Relaxed structures: SrHfO3/KTa0.75Nb0.25O3 on KTa0.75Nb0.25O3(001)

Each layer is strained to the substrate's lattice, and an alloy is one ordered cell. In a superlattice, the layers' middles were held while the interfaces relaxed.

A superlattice of the two layers (Hf13K11Nb3O72Sr13Ta8), relaxed in r2SCAN:
120
Lattice="5.645 0 0 0 5.645 0 0.0002 -0.0156 49.1512" pbc="T T T"
O 0.007 0 1.955
K 2.822 0.002 2.004
O 2.818 2.82 2.037
K 5.643 2.825 2.004
Ta 5.643 0.008 4.002
O 1.408 1.402 3.991
O 4.243 1.406 3.987
Nb 2.82 2.831 3.977
O 1.403 4.236 3.991
O 4.238 4.241 3.986
K 2.823 0.002 5.985
O 5.644 0 5.982
O 2.824 2.823 5.998
K 5.644 2.824 5.985
Ta 0 0 7.983
O 1.411 1.411 7.983
O 4.234 1.411 7.983
Ta 2.823 2.823 7.983
O 1.411 4.234 7.983
O 4.234 4.234 7.983
O 0 0 9.978
K 2.823 0 9.982
K 0 2.823 9.982
O 2.822 2.823 9.977
Ta 0 0 11.974
O 1.41 1.41 11.974
O 4.235 1.41 11.974
Nb 2.823 2.823 11.974
O 1.41 4.235 11.974
O 4.235 4.235 11.974
O 0 0 13.97
K 2.823 0 13.967
K 0 2.823 13.967
O 2.823 2.823 13.971
Ta 0 -0.001 15.962
O 1.411 1.412 15.966
O 4.234 1.411 15.966
Ta 2.822 2.822 15.965
O 1.411 4.234 15.964
O 4.235 4.233 15.966
K 2.823 -0.001 17.943
O 0.002 -0.001 17.959
K 0.001 2.822 17.959
O 2.82 2.823 17.958
Ta 0.005 -0.003 19.965
O 1.445 1.372 19.988
O 4.232 1.407 19.969
Nb 2.829 2.82 19.971
O 1.413 4.239 19.978
O 4.197 4.272 19.983
O 5.634 -0.001 21.915
O 2.829 2.816 21.911
Sr 2.828 0.001 21.991
K 0.002 2.823 22.007
O 3.912 1.087 24.011
O 1.733 4.552 23.985
Hf 0.002 -0.003 24.07
Hf 2.822 2.82 24.077
O 1.133 1.686 24.154
O 4.508 3.956 24.173
Sr 2.819 -0.001 26.112
O 2.799 2.82 26.147
O 0.025 5.636 26.145
Sr 0.006 2.822 26.153
Hf 5.644 -0.003 28.233
O 1.749 1.07 28.248
O 4.573 1.748 28.218
Hf 2.823 2.82 28.235
O 3.891 4.572 28.214
O 1.073 3.892 28.259
Sr 2.83 -0.002 30.319
O 5.61 -0.005 30.325
O 2.859 2.815 30.325
Sr 5.637 2.818 30.323
Hf 0 -0.006 32.414
O 3.895 1.067 32.437
O 1.072 1.745 32.39
Hf 2.823 2.817 32.414
O 4.573 3.889 32.437
O 1.751 4.567 32.39
O 0.038 -0.007 34.506
Sr 2.813 -0.007 34.506
Sr 0.01 2.816 34.506
O 2.785 2.816 34.506
Hf 0 -0.008 36.598
O 1.751 1.064 36.622
O 4.573 1.742 36.574
Hf 2.823 2.814 36.598
O 1.072 3.887 36.622
O 3.895 4.565 36.574
Sr 2.833 -0.009 38.69
O 5.607 -0.009 38.69
O 2.861 2.813 38.69
Sr 5.635 2.813 38.69
Hf 0 -0.01 40.78
O 3.895 1.062 40.802
O 1.073 1.739 40.762
Hf 2.823 2.812 40.779
O 4.574 3.884 40.803
O 1.75 4.562 40.762
O 0.028 -0.011 42.876
Sr 2.818 -0.012 42.871
Sr 0.006 2.811 42.871
O 2.793 2.812 42.87
O 4.577 1.739 44.95
Hf 0.001 -0.012 44.964
O 1.753 1.055 44.98
Hf 2.822 2.81 44.959
O 1.068 3.88 44.98
O 3.894 4.563 44.95
O 2.844 2.808 47.033
Sr 2.824 -0.015 47.06
O 5.626 -0.015 47.067
Sr 5.64 2.812 47.06
O 4.124 1.22 49
O 1.238 1.502 48.979
O 4.409 4.108 49
O 1.519 4.391 48.98
Ta 5.643 -0.015 49.131
Hf 2.822 2.808 49.114
